Monoclinic Na5RuO4 from first principles

Na5RuO4 was built from Li5IrO4 (C2/m; itself a constructed crystal) by replacing Ir by Ru, then replacing Li by Na.

We optimised the atoms and lattice with plane-wave HSE06 in VASP, keeping the symmetry. For comparison we relaxed it with r2SCAN (VASP) and the machine-learned potential SevenNet-0.

Computing times, on virtual CPUs of a shared Intel Xeon server
Method | k-points | One run
HSE06 (VASP) | 3×3×3 | 8.5 min on 16 CPUs
r2SCAN (VASP) | 6×6×6 | 3.7 min on 6 CPUs
SCAN+rVV10 (VASP) | 6×6×6 | 5.4 min on 4 CPUs
SevenNet-0 | n/a | under 1 s on 1 CPU
One run is the wall time to compute the 10-atom cell from scratch, at fixed geometry with those k-points, plus any analysis of its bands, orbitals and charges, which differs between methods. Semilocal runs correct the energies, forces and stresses of HSE06 (VASP) for a coarse k-mesh, and a single run's time leaves them out.

The HSE06 k-mesh is coarse, which can put its gap about 0.05 eV off. The spins were started parallel, and another order may lie lower.

Property | HSE06 | r2SCAN | SevenNet-0
Band gap (eV) | 2.98 | 1.52 | n/a
Formation energy (eV/atom) | −1.337 | −1.470 | −1.204
Spin moment per atom (μB) | 0.30 | 0.30 | n/a
Volume per atom (Å³) | 14.45 | 14.25 | 14.92
Bulk modulus (GPa) | n/a | n/a | 50
Harmonic-mean hole mass (m_e) | n/a | 2.51 | n/a

PBEsol in the program VASP disagrees on the band gap, giving 0.61 eV. Local-orbital PBEsol in the program SIESTA disagrees on the band gap, giving 0.66 eV. PBEsol+DMFT in the program w2dynamics has no result, as its self-consistent loop didn't settle.

At 0 K, SevenNet-0 finds no imaginary vibration in a supercell of 80 atoms.

The crystal is monoclinic (C2/m). Its primitive cell in POSCAR format:
Na5RuO4
1.0
2.7405 -5.0634 -0.1184
2.7405 5.0634 -0.1184
-1.6131 0 5.2761
Na O Ru
5 4 1
Direct
0 0 0
0.701 0.299 0
0.299 0.701 0
0.8144 0.1856 0.5
0.1856 0.8144 0.5
0.8498 0.5767 0.726
0.1502 0.4233 0.274
0.4233 0.1502 0.274
0.5767 0.8498 0.726
0.5 0.5 0.5

Na has 4 O at 2.26 to 2.42 Å; Ru has 4 O at 1.97 Å.